Relaxed structures from a DFT study of CF adsorbed on TiN(111), with a full layer of NH in the places of the next N

They can include metastable forms and reference structures, such as a clean host or a free molecule. Learned potentials proposed many of the starting structures, and made any amorphous part.

A slab (CFH12N48O12Ti48), relaxed in r2SCAN+rVV10 with the first 48 atoms held:
122
Lattice="10.3475 0 0 -5.1737 8.9612 0 0 0 27" pbc="T T F"
O 1.725 0 5
O 6.898 0 5
O -0.862 1.494 5
O 4.311 1.494 5
O 1.725 2.987 5
O 6.898 2.987 5
O -0.862 4.481 5
O 4.311 4.481 5
O -3.449 5.974 5
O 1.725 5.974 5
O -0.862 7.468 5
O 4.311 7.468 5
Ti 3.449 0 5.95
Ti 8.623 0 5.95
Ti 0.862 1.494 5.95
Ti 6.036 1.494 5.95
Ti -1.725 2.987 5.95
Ti 3.449 2.987 5.95
Ti 0.862 4.481 5.95
Ti 6.036 4.481 5.95
Ti -1.725 5.974 5.95
Ti 3.449 5.974 5.95
Ti -4.311 7.468 5.95
Ti 0.862 7.468 5.95
N 0 0 7.17
N 5.174 0 7.17
N 2.587 1.494 7.17
N 7.761 1.494 7.17
N 0 2.987 7.17
N 5.174 2.987 7.17
N -2.587 4.481 7.17
N 2.587 4.481 7.17
N 0 5.974 7.17
N 5.174 5.974 7.17
N -2.587 7.468 7.17
N 2.587 7.468 7.17
Ti 1.725 0 8.389
Ti 6.898 0 8.389
Ti -0.862 1.494 8.389
Ti 4.311 1.494 8.389
Ti 1.725 2.987 8.389
Ti 6.898 2.987 8.389
Ti -0.862 4.481 8.389
Ti 4.311 4.481 8.389
Ti -3.449 5.974 8.389
Ti 1.725 5.974 8.389
Ti -0.862 7.468 8.389
Ti 4.311 7.468 8.389
N 3.454 0.003 9.611
N 8.619 0.006 9.617
N 0.863 1.493 9.613
N 6.044 1.493 9.616
N 3.457 2.983 9.614
N 8.621 2.982 9.618
N 0.861 4.474 9.61
N 6.034 4.481 9.611
N -1.729 5.972 9.609
N 3.446 5.976 9.608
N 0.862 7.469 9.607
N 6.029 7.475 9.611
Ti 5.189 0.007 10.848
Ti 2.579 1.491 10.833
Ti -0.007 2.98 10.846
Ti 2.589 4.478 10.822
Ti 7.759 4.471 10.843
Ti 0.002 5.98 10.816
Ti 5.167 5.976 10.827
Ti -2.589 7.473 10.819
Ti 2.583 7.479 10.841
Ti 10.33 0.013 10.855
Ti 7.763 1.495 10.854
Ti 5.191 2.975 10.857
N -0.855 4.499 12.03
N 4.316 4.468 12.044
N 1.722 5.965 12.035
N 6.891 5.979 12.037
N -0.862 7.476 12.035
N 4.305 7.465 12.048
N 1.717 0.004 12.05
N 4.331 1.492 12.062
N 9.465 1.498 12.083
N 1.723 2.979 12.051
N 6.905 2.985 12.063
N 1.726 8.959 12.072
Ti 3.45 0.007 13.282
Ti 0.846 1.496 13.296
Ti 6.037 1.482 13.318
Ti 3.461 2.981 13.288
Ti -1.719 3.063 13.284
Ti 0.859 4.466 13.272
Ti 6.037 4.498 13.274
Ti -1.729 5.995 13.259
Ti 3.451 5.95 13.269
Ti 0.85 7.437 13.268
Ti -4.314 7.48 13.276
Ti 3.439 8.891 13.288
N 2.593 4.463 14.345
N -2.596 4.593 14.334
N -0.006 5.967 14.341
N 5.171 5.972 14.345
N 2.574 7.362 14.343
N -2.595 7.482 14.341
N 2.584 1.491 14.352
N 0.04 3.006 14.372
N 5.183 2.986 14.372
N -0.04 8.918 14.356
N 5.164 8.954 14.365
N 7.56 0.877 14.939
C 7.893 2.114 15.028
H -2.623 4.565 15.345
H 2.572 1.488 15.367
H 0.036 2.994 15.385
H 5.154 3.043 15.386
H 2.559 4.467 15.358
H -0.035 5.932 15.354
H 5.169 5.971 15.359
H 2.577 7.311 15.356
H -2.605 7.44 15.354
H -0.104 8.872 15.367
H 5.17 8.939 15.38
H 7.224 0.385 15.768
F 7.751 2.643 16.29

A slab (CFH12N48O12Ti48), relaxed in r2SCAN+rVV10 with the first 48 atoms held:
122
Lattice="10.3475 0 0 -5.1737 8.9612 0 0 0 27" pbc="T T F"
O 1.725 0 5
O 6.898 0 5
O -0.862 1.494 5
O 4.311 1.494 5
O 1.725 2.987 5
O 6.898 2.987 5
O -0.862 4.481 5
O 4.311 4.481 5
O -3.449 5.974 5
O 1.725 5.974 5
O -0.862 7.468 5
O 4.311 7.468 5
Ti 3.449 0 5.95
Ti 8.623 0 5.95
Ti 0.862 1.494 5.95
Ti 6.036 1.494 5.95
Ti -1.725 2.987 5.95
Ti 3.449 2.987 5.95
Ti 0.862 4.481 5.95
Ti 6.036 4.481 5.95
Ti -1.725 5.974 5.95
Ti 3.449 5.974 5.95
Ti -4.311 7.468 5.95
Ti 0.862 7.468 5.95
N 0 0 7.17
N 5.174 0 7.17
N 2.587 1.494 7.17
N 7.761 1.494 7.17
N 0 2.987 7.17
N 5.174 2.987 7.17
N -2.587 4.481 7.17
N 2.587 4.481 7.17
N 0 5.974 7.17
N 5.174 5.974 7.17
N -2.587 7.468 7.17
N 2.587 7.468 7.17
Ti 1.725 0 8.389
Ti 6.898 0 8.389
Ti -0.862 1.494 8.389
Ti 4.311 1.494 8.389
Ti 1.725 2.987 8.389
Ti 6.898 2.987 8.389
Ti -0.862 4.481 8.389
Ti 4.311 4.481 8.389
Ti -3.449 5.974 8.389
Ti 1.725 5.974 8.389
Ti -0.862 7.468 8.389
Ti 4.311 7.468 8.389
N 3.446 0.006 9.611
N 0.861 1.493 9.615
N 6.04 1.492 9.614
N 3.457 2.992 9.614
N 8.619 2.983 9.62
N 0.858 4.481 9.619
N 6.039 4.48 9.614
N -1.729 5.979 9.621
N 3.456 5.969 9.614
N -4.308 7.471 9.614
N 0.862 7.468 9.616
N 3.446 8.957 9.611
Ti 5.152 0 10.835
Ti 10.324 0.003 10.834
Ti 2.597 1.52 10.836
Ti 5.194 2.982 10.841
Ti -0.009 5.981 10.85
Ti 5.192 5.974 10.841
Ti 2.603 7.443 10.835
Ti 7.772 1.476 10.864
Ti -0.006 2.986 10.85
Ti -2.578 4.482 10.857
Ti 2.576 4.481 10.856
Ti -2.576 7.483 10.861
N 1.727 2.984 12.049
N 4.301 4.481 12.05
N 1.727 5.978 12.05
N 1.728 0.009 12.052
N -0.851 1.5 12.078
N 4.312 1.489 12.064
N 6.894 2.986 12.059
N -0.856 4.481 12.077
N 6.893 5.977 12.059
N -0.852 7.461 12.08
N 4.312 7.473 12.063
N 1.728 8.953 12.051
Ti 0.924 1.4 13.192
Ti 0.937 4.481 13.191
Ti 0.926 7.567 13.191
Ti 8.661 0.034 13.315
Ti 6.026 1.517 13.283
Ti 3.44 2.972 13.291
Ti 8.549 3.002 13.261
Ti 6.013 4.482 13.289
Ti -1.801 5.962 13.261
Ti 3.44 5.995 13.293
Ti 6.025 7.448 13.282
Ti -1.684 8.932 13.313
N 0.012 0.054 14.395
N 2.557 1.497 14.372
N 7.761 1.505 14.376
N 5.153 2.978 14.375
N 2.579 4.48 14.362
N 7.677 4.48 14.358
N 5.152 5.984 14.375
N -2.588 7.455 14.376
N 2.56 7.465 14.374
N 0.013 8.908 14.396
N -0.207 3.308 14.799
N -0.204 5.657 14.796
H 5.274 0.08 15.399
H 2.606 1.413 15.383
H 7.723 1.506 15.39
H 0.096 2.539 15.393
H 5.162 2.994 15.389
C 0.048 4.483 15.365
H 2.687 4.476 15.371
H 7.73 4.475 15.372
H 5.165 5.947 15.389
H 0.101 6.427 15.388
H -2.627 7.445 15.39
H 2.608 7.535 15.386
H -5.07 8.867 15.395
F 0.634 4.484 16.582

A slab (CFH12N48O12Ti48), relaxed in r2SCAN+rVV10 with the first 48 atoms held:
122
Lattice="10.3475 0 0 -5.1737 8.9612 0 0 0 27" pbc="T T F"
O 1.725 0 5
O 6.898 0 5
O -0.862 1.494 5
O 4.311 1.494 5
O 1.725 2.987 5
O 6.898 2.987 5
O -0.862 4.481 5
O 4.311 4.481 5
O -3.449 5.974 5
O 1.725 5.974 5
O -0.862 7.468 5
O 4.311 7.468 5
Ti 3.449 0 5.95
Ti 8.623 0 5.95
Ti 0.862 1.494 5.95
Ti 6.036 1.494 5.95
Ti -1.725 2.987 5.95
Ti 3.449 2.987 5.95
Ti 0.862 4.481 5.95
Ti 6.036 4.481 5.95
Ti -1.725 5.974 5.95
Ti 3.449 5.974 5.95
Ti -4.311 7.468 5.95
Ti 0.862 7.468 5.95
N 0 0 7.17
N 5.174 0 7.17
N 2.587 1.494 7.17
N 7.761 1.494 7.17
N 0 2.987 7.17
N 5.174 2.987 7.17
N -2.587 4.481 7.17
N 2.587 4.481 7.17
N 0 5.974 7.17
N 5.174 5.974 7.17
N -2.587 7.468 7.17
N 2.587 7.468 7.17
Ti 1.725 0 8.389
Ti 6.898 0 8.389
Ti -0.862 1.494 8.389
Ti 4.311 1.494 8.389
Ti 1.725 2.987 8.389
Ti 6.898 2.987 8.389
Ti -0.862 4.481 8.389
Ti 4.311 4.481 8.389
Ti -3.449 5.974 8.389
Ti 1.725 5.974 8.389
Ti -0.862 7.468 8.389
Ti 4.311 7.468 8.389
N 3.459 0 9.612
N 8.621 0 9.613
N 0.863 1.495 9.613
N 6.035 1.495 9.612
N -1.73 2.995 9.612
N 3.452 2.987 9.611
N 0.861 4.483 9.611
N 6.035 4.48 9.611
N -1.723 5.974 9.612
N 3.445 5.967 9.612
N -4.31 7.466 9.613
N 0.863 7.466 9.611
Ti 0.001 0.002 10.834
Ti 2.599 1.483 10.831
Ti 7.766 1.507 10.835
Ti -0.015 2.992 10.831
Ti 5.173 2.987 10.836
Ti 0 5.974 10.836
Ti 5.16 5.973 10.834
Ti -2.578 7.479 10.835
Ti 2.592 7.455 10.834
Ti 5.198 0 10.853
Ti -2.599 4.502 10.853
Ti 2.576 4.462 10.851
N 1.724 2.986 12.049
N 1.72 0 12.057
N 6.902 0 12.054
N -0.86 1.49 12.058
N 4.311 1.495 12.059
N 6.898 2.986 12.059
N -0.861 4.48 12.059
N 4.313 4.481 12.058
N -3.451 5.977 12.054
N 1.724 5.976 12.059
N -0.864 7.467 12.059
N 4.314 7.472 12.058
Ti 8.524 0 13.216
Ti 0.915 1.585 13.208
Ti -4.262 7.382 13.216
Ti 3.437 0.005 13.3
Ti 6.023 1.503 13.293
Ti -1.714 2.979 13.3
Ti 3.464 3.001 13.29
Ti 0.867 4.501 13.29
Ti 6.041 4.466 13.293
Ti -1.71 5.967 13.293
Ti 3.456 5.987 13.299
Ti 0.847 7.465 13.293
N 5.166 0 14.364
N 2.561 1.491 14.357
N 7.778 1.473 14.359
N 0.011 2.963 14.357
N 5.174 2.987 14.377
N -2.582 4.474 14.364
N 2.59 4.486 14.363
N -0.001 5.974 14.377
N 5.182 5.996 14.359
N -2.614 7.473 14.359
N 2.602 7.486 14.359
F 5.172 8.958 14.358
H 7.746 1.449 15.374
H 2.551 1.535 15.371
H 0.054 2.976 15.371
H 5.162 2.977 15.392
H 2.58 4.468 15.377
H 7.765 4.461 15.378
H -0.003 5.959 15.392
H 5.213 5.978 15.373
H -2.618 7.433 15.374
H 2.571 7.504 15.373
H -0.019 8.955 15.378
H 0.232 0.397 15.973
N 0.444 0.759 16.902
C 0.724 1.237 17.927

A slab (CFH12N48O12Ti48), relaxed in rev-vdW-DF2 with the first 48 atoms held:
122
Lattice="10.362 0 0 -5.181 8.9737 0 0 0 27.0378" pbc="T T F"
O 1.727 0 5.007
O 6.908 0 5.007
O -0.863 1.496 5.007
O 4.317 1.496 5.007
O 1.727 2.991 5.007
O 6.908 2.991 5.007
O -0.863 4.487 5.007
O 4.317 4.487 5.007
O -3.454 5.982 5.007
O 1.727 5.982 5.007
O -0.863 7.479 5.007
O 4.317 7.479 5.007
Ti 3.454 0 5.958
Ti 8.635 0 5.958
Ti 0.863 1.496 5.958
Ti 6.045 1.496 5.958
Ti -1.727 2.991 5.958
Ti 3.454 2.991 5.958
Ti 0.863 4.487 5.958
Ti 6.045 4.487 5.958
Ti -1.727 5.982 5.958
Ti 3.454 5.982 5.958
Ti -4.317 7.479 5.958
Ti 0.863 7.479 5.958
N 0 0 7.18
N 5.181 0 7.18
N 2.591 1.496 7.18
N 7.772 1.496 7.18
N 0 2.991 7.18
N 5.181 2.991 7.18
N -2.591 4.487 7.18
N 2.591 4.487 7.18
N 0 5.982 7.18
N 5.181 5.982 7.18
N -2.591 7.479 7.18
N 2.591 7.479 7.18
Ti 1.727 0 8.401
Ti 6.908 0 8.401
Ti -0.863 1.496 8.401
Ti 4.317 1.496 8.401
Ti 1.727 2.991 8.401
Ti 6.908 2.991 8.401
Ti -0.863 4.487 8.401
Ti 4.317 4.487 8.401
Ti -3.454 5.982 8.401
Ti 1.727 5.982 8.401
Ti -0.863 7.479 8.401
Ti 4.317 7.479 8.401
N 3.458 0.002 9.623
N 8.632 0.006 9.63
N 0.866 1.495 9.627
N 6.052 1.496 9.629
N 3.462 2.988 9.627
N 8.633 2.986 9.632
N 0.863 4.481 9.623
N 6.042 4.488 9.625
N -1.732 5.981 9.622
N 3.451 5.985 9.621
N 0.863 7.479 9.62
N 6.038 7.485 9.625
Ti 2.594 4.485 10.838
Ti 0.001 5.986 10.835
Ti 5.174 5.986 10.847
Ti -2.593 7.484 10.836
Ti 5.195 0.004 10.86
Ti 10.346 0.014 10.871
Ti 2.591 1.494 10.852
Ti 7.774 1.497 10.873
Ti -0.005 2.984 10.863
Ti 5.2 2.983 10.871
Ti 7.768 4.479 10.859
Ti 2.585 7.488 10.855
N -0.855 4.506 12.047
N 1.718 0.003 12.066
N 4.336 1.492 12.077
N 9.478 1.5 12.1
N 1.727 2.984 12.067
N 6.918 2.985 12.088
N 4.322 4.475 12.062
N 1.727 5.976 12.052
N 6.901 5.987 12.056
N -0.865 7.485 12.052
N 4.309 7.479 12.066
N 1.727 8.972 12.089
Ti 3.446 0.003 13.294
Ti 0.85 1.496 13.308
Ti 6.019 1.48 13.322
Ti 3.458 2.988 13.299
Ti -1.705 3.071 13.297
Ti 0.865 4.479 13.284
Ti 6.044 4.497 13.292
Ti -1.731 5.999 13.275
Ti 3.457 5.96 13.284
Ti -4.319 7.485 13.292
Ti 0.851 7.45 13.284
Ti 3.448 8.906 13.303
N 2.586 1.493 14.379
N 0.048 3.014 14.394
N 5.191 2.984 14.397
N 2.598 4.472 14.373
N -2.6 4.59 14.366
N -0.005 5.978 14.368
N 5.179 5.979 14.373
N 2.579 7.382 14.371
N -2.602 7.49 14.37
N -0.046 8.931 14.381
N 5.167 8.968 14.392
N 7.537 0.905 14.957
C 7.98 2.108 15.066
H 2.58 1.491 15.403
H 0.048 3.009 15.416
H 5.141 3.026 15.419
H 2.565 4.475 15.396
H -2.62 4.57 15.387
H -0.029 5.945 15.391
H 5.177 5.978 15.397
H 2.585 7.327 15.393
H -2.603 7.45 15.393
H -0.114 8.895 15.402
H 5.188 8.943 15.416
H 7.212 0.399 15.794
F 7.973 2.604 16.362

A slab (CFH12N48O12Ti48), relaxed in vdW-DF2 with the first 48 atoms held:
122
Lattice="10.6041 0 0 -5.3021 9.1834 0 0 0 27.6696" pbc="T T F"
O 1.768 0 5.124
O 7.069 0 5.124
O -0.883 1.531 5.124
O 4.418 1.531 5.124
O 1.768 3.061 5.124
O 7.069 3.061 5.124
O -0.883 4.592 5.124
O 4.418 4.592 5.124
O -3.535 6.122 5.124
O 1.768 6.122 5.124
O -0.883 7.653 5.124
O 4.418 7.653 5.124
Ti 3.534 0 6.098
Ti 8.837 0 6.098
Ti 0.883 1.531 6.098
Ti 6.186 1.531 6.098
Ti -1.768 3.061 6.098
Ti 3.534 3.061 6.098
Ti 0.883 4.592 6.098
Ti 6.186 4.592 6.098
Ti -1.768 6.122 6.098
Ti 3.534 6.122 6.098
Ti -4.418 7.653 6.098
Ti 0.883 7.653 6.098
N 0 0 7.348
N 5.302 0 7.348
N 2.651 1.531 7.348
N 7.953 1.531 7.348
N 0 3.061 7.348
N 5.302 3.061 7.348
N -2.651 4.592 7.348
N 2.651 4.592 7.348
N 0 6.122 7.348
N 5.302 6.122 7.348
N -2.651 7.653 7.348
N 2.651 7.653 7.348
Ti 1.768 0 8.597
Ti 7.069 0 8.597
Ti -0.883 1.531 8.597
Ti 4.418 1.531 8.597
Ti 1.768 3.061 8.597
Ti 7.069 3.061 8.597
Ti -0.883 4.592 8.597
Ti 4.418 4.592 8.597
Ti -3.535 6.122 8.597
Ti 1.768 6.122 8.597
Ti -0.883 7.653 8.597
Ti 4.418 7.653 8.597
N 3.538 0.002 9.846
N 3.542 3.058 9.849
N 0.883 4.585 9.846
N 6.183 4.594 9.849
N -1.772 6.121 9.845
N 3.532 6.125 9.844
N 0.883 7.652 9.843
N 6.179 7.66 9.848
N 8.833 0.006 9.854
N 0.887 1.53 9.851
N 6.194 1.53 9.854
N 8.835 3.056 9.856
Ti 5.317 0.001 11.111
Ti 10.587 0.017 11.125
Ti 2.653 1.529 11.104
Ti 7.957 1.534 11.126
Ti -0.005 3.054 11.116
Ti 5.325 3.054 11.124
Ti 2.656 4.591 11.087
Ti 7.95 4.583 11.114
Ti 0 6.123 11.086
Ti 5.296 6.128 11.1
Ti -2.654 7.659 11.086
Ti 2.644 7.665 11.108
N 1.757 0.002 12.344
N 1.768 3.055 12.343
N -0.876 4.609 12.328
N 4.423 4.58 12.341
N 1.767 6.117 12.329
N 7.062 6.125 12.335
N -0.886 7.657 12.33
N 4.409 7.656 12.346
N 4.435 1.526 12.353
N 9.698 1.537 12.382
N 7.082 3.053 12.372
N 1.768 9.182 12.371
Ti 3.524 0.001 13.612
Ti 0.872 1.529 13.622
Ti 6.135 1.508 13.616
Ti -1.738 3.146 13.619
Ti 3.538 3.061 13.614
Ti 0.889 4.584 13.596
Ti 6.184 4.6 13.61
Ti -1.774 6.139 13.591
Ti 3.537 6.1 13.604
Ti 0.867 7.622 13.596
Ti -4.418 7.66 13.607
Ti 3.533 9.102 13.612
N 2.648 1.527 14.69
N 0.061 3.088 14.701
N 5.311 3.054 14.705
N 2.66 4.577 14.686
N -2.664 4.696 14.68
N -0.006 6.115 14.679
N 5.298 6.119 14.686
N 2.636 7.555 14.685
N -2.664 7.663 14.684
N -0.051 9.137 14.692
N 5.29 9.178 14.703
N 7.722 0.953 15.318
C 8.198 2.14 15.425
H 2.644 1.53 15.71
H 0.056 3.086 15.719
H 5.275 3.081 15.725
H 2.632 4.581 15.705
H -2.674 4.672 15.697
H -0.023 6.09 15.697
H 5.3 6.121 15.705
H 2.635 7.517 15.704
H -2.66 7.631 15.703
H -0.094 9.111 15.71
H 5.307 9.16 15.723
H 7.407 0.462 16.163
F 8.229 2.64 16.757

A slab (CFH12N48O12Ti48), relaxed in RPBE with the first 48 atoms held:
122
Lattice="10.4686 0 0 -5.2343 9.066 0 0 0 27.3159" pbc="T T F"
O 1.745 0 5.059
O 6.979 0 5.059
O -0.872 1.512 5.059
O 4.361 1.512 5.059
O 1.745 3.022 5.059
O 6.979 3.022 5.059
O -0.872 4.533 5.059
O 4.361 4.533 5.059
O -3.489 6.044 5.059
O 1.745 6.044 5.059
O -0.872 7.555 5.059
O 4.361 7.555 5.059
Ti 3.489 0 6.02
Ti 8.724 0 6.02
Ti 0.872 1.512 6.02
Ti 6.107 1.512 6.02
Ti -1.745 3.022 6.02
Ti 3.489 3.022 6.02
Ti 0.872 4.533 6.02
Ti 6.107 4.533 6.02
Ti -1.745 6.044 6.02
Ti 3.489 6.044 6.02
Ti -4.361 7.555 6.02
Ti 0.872 7.555 6.02
N 0 0 7.254
N 5.234 0 7.254
N 2.617 1.512 7.254
N 7.852 1.512 7.254
N 0 3.022 7.254
N 5.234 3.022 7.254
N -2.617 4.533 7.254
N 2.617 4.533 7.254
N 0 6.044 7.254
N 5.234 6.044 7.254
N -2.617 7.555 7.254
N 2.617 7.555 7.254
Ti 1.745 0 8.487
Ti 6.979 0 8.487
Ti -0.872 1.512 8.487
Ti 4.361 1.512 8.487
Ti 1.745 3.022 8.487
Ti 6.979 3.022 8.487
Ti -0.872 4.533 8.487
Ti 4.361 4.533 8.487
Ti -3.489 6.044 8.487
Ti 1.745 6.044 8.487
Ti -0.872 7.555 8.487
Ti 4.361 7.555 8.487
N 3.493 0.001 9.721
N 8.72 0.007 9.73
N 0.875 1.51 9.725
N 6.114 1.511 9.73
N 3.498 3.019 9.724
N 8.721 3.017 9.732
N 0.872 4.527 9.722
N 6.104 4.535 9.725
N -1.75 6.042 9.722
N 3.488 6.048 9.72
N 0.872 7.554 9.718
N 6.1 7.561 9.724
Ti 2.623 4.533 10.948
Ti 0.001 6.045 10.948
Ti -2.62 7.56 10.948
Ti 5.248 0.001 10.97
Ti 10.452 0.016 10.984
Ti 2.623 1.509 10.962
Ti 7.853 1.514 10.989
Ti -0.005 3.015 10.976
Ti 5.256 3.016 10.984
Ti 7.848 4.525 10.976
Ti 5.229 6.049 10.962
Ti 2.61 7.567 10.97
N 1.735 0.001 12.187
N 6.979 0 12.217
N 4.376 1.506 12.196
N 9.579 1.518 12.222
N 1.748 3.017 12.184
N 6.993 3.011 12.221
N -0.863 4.55 12.174
N 4.367 4.524 12.186
N 1.747 6.042 12.174
N 6.972 6.045 12.183
N -0.875 7.557 12.174
N 4.351 7.564 12.195
Ti 0.87 1.512 13.437
Ti 6.052 1.485 13.445
Ti 3.491 3.024 13.431
Ti -1.701 3.101 13.449
Ti 0.882 4.533 13.416
Ti 6.107 4.533 13.436
Ti 3.495 6.029 13.427
Ti -1.75 6.054 13.415
Ti 0.858 7.53 13.42
Ti -4.361 7.557 13.431
Ti 3.493 9.004 13.444
Ti -1.76 9.064 13.428
N 2.613 1.508 14.516
N 5.238 3.011 14.531
N 0.077 3.056 14.521
N 2.629 4.524 14.513
N -2.627 4.62 14.519
N -0.002 6.04 14.507
N 5.233 6.039 14.516
N 2.606 7.476 14.516
N -2.631 7.562 14.512
N -0.061 9.018 14.516
N 5.222 9.063 14.531
N 7.55 0.976 15.136
C 8.18 2.095 15.257
H 2.612 1.508 15.537
H 0.084 3.045 15.54
H 2.599 4.517 15.533
H -2.641 4.619 15.537
H -0.021 6.01 15.527
H 5.234 6.038 15.536
H 2.609 7.414 15.534
H -2.623 7.531 15.532
H -0.117 8.989 15.535
H 5.191 3.033 15.551
H -5.205 9.033 15.551
H 7.254 0.466 15.978
F 8.396 2.501 16.578

A slab (CFH12N48O12Ti48), relaxed in rev-vdW-DF2 with the first 48 atoms held:
122
Lattice="10.362 0 0 -5.181 8.9737 0 0 0 27.0378" pbc="T T F"
O 1.727 0 5.007
O 6.908 0 5.007
O -0.863 1.496 5.007
O 4.317 1.496 5.007
O 1.727 2.991 5.007
O 6.908 2.991 5.007
O -0.863 4.487 5.007
O 4.317 4.487 5.007
O -3.454 5.982 5.007
O 1.727 5.982 5.007
O -0.863 7.479 5.007
O 4.317 7.479 5.007
Ti 3.454 0 5.958
Ti 8.635 0 5.958
Ti 0.863 1.496 5.958
Ti 6.045 1.496 5.958
Ti -1.727 2.991 5.958
Ti 3.454 2.991 5.958
Ti 0.863 4.487 5.958
Ti 6.045 4.487 5.958
Ti -1.727 5.982 5.958
Ti 3.454 5.982 5.958
Ti -4.317 7.479 5.958
Ti 0.863 7.479 5.958
N 0 0 7.18
N 5.181 0 7.18
N 2.591 1.496 7.18
N 7.772 1.496 7.18
N 0 2.991 7.18
N 5.181 2.991 7.18
N -2.591 4.487 7.18
N 2.591 4.487 7.18
N 0 5.982 7.18
N 5.181 5.982 7.18
N -2.591 7.479 7.18
N 2.591 7.479 7.18
Ti 1.727 0 8.401
Ti 6.908 0 8.401
Ti -0.863 1.496 8.401
Ti 4.317 1.496 8.401
Ti 1.727 2.991 8.401
Ti 6.908 2.991 8.401
Ti -0.863 4.487 8.401
Ti 4.317 4.487 8.401
Ti -3.454 5.982 8.401
Ti 1.727 5.982 8.401
Ti -0.863 7.479 8.401
Ti 4.317 7.479 8.401
N 3.463 0 9.626
N 8.633 0.001 9.627
N 0.865 1.497 9.627
N 6.044 1.497 9.625
N -1.732 2.999 9.625
N 3.457 2.992 9.624
N 0.862 4.49 9.624
N 6.043 4.487 9.625
N -1.726 5.983 9.625
N 3.45 5.976 9.625
N -4.316 7.477 9.627
N 0.864 7.477 9.625
Ti 2.603 1.486 10.847
Ti 7.776 1.51 10.849
Ti -0.015 2.997 10.847
Ti 5.168 5.981 10.849
Ti -2.58 7.49 10.85
Ti 2.596 7.466 10.849
Ti 0.001 0.002 10.852
Ti 5.204 0.001 10.867
Ti 5.181 2.992 10.852
Ti -2.602 4.507 10.867
Ti 2.581 4.471 10.865
Ti 0.001 5.984 10.852
N 1.722 0.001 12.075
N 6.911 0 12.07
N -0.861 1.492 12.074
N 4.316 1.497 12.074
N 1.727 2.991 12.066
N 6.908 2.99 12.074
N -0.862 4.487 12.074
N 4.319 4.488 12.074
N -3.455 5.986 12.07
N 1.727 5.984 12.074
N -0.865 7.478 12.074
N 4.32 7.483 12.075
Ti 8.534 0 13.237
Ti 0.917 1.588 13.229
Ti -4.267 7.391 13.237
Ti 3.441 0.004 13.312
Ti 6.028 1.504 13.306
Ti -1.717 2.982 13.311
Ti 3.47 3.006 13.305
Ti 0.869 4.508 13.304
Ti 6.05 4.47 13.307
Ti -1.712 5.973 13.306
Ti 3.461 5.995 13.311
Ti 0.846 7.475 13.307
N 5.172 0 14.389
N 2.565 1.494 14.383
N 7.787 1.475 14.384
N 0.011 2.969 14.381
N 5.181 2.991 14.403
N -2.585 4.479 14.389
N 2.594 4.494 14.388
N -0.001 5.982 14.403
N 5.191 6.003 14.384
N -2.616 7.481 14.384
N 2.603 7.497 14.384
F 5.179 8.97 14.397
H 2.556 1.537 15.407
H 7.751 1.456 15.408
H 0.049 2.987 15.405
H 5.173 2.983 15.427
H 2.586 4.481 15.412
H 7.778 4.467 15.413
H -0.003 5.97 15.426
H 5.221 5.982 15.408
H -2.618 7.439 15.408
H 2.57 7.513 15.408
H -0.018 8.969 15.413
H 0.156 0.388 16.029
N 0.308 0.75 16.98
C 0.507 1.225 18.032
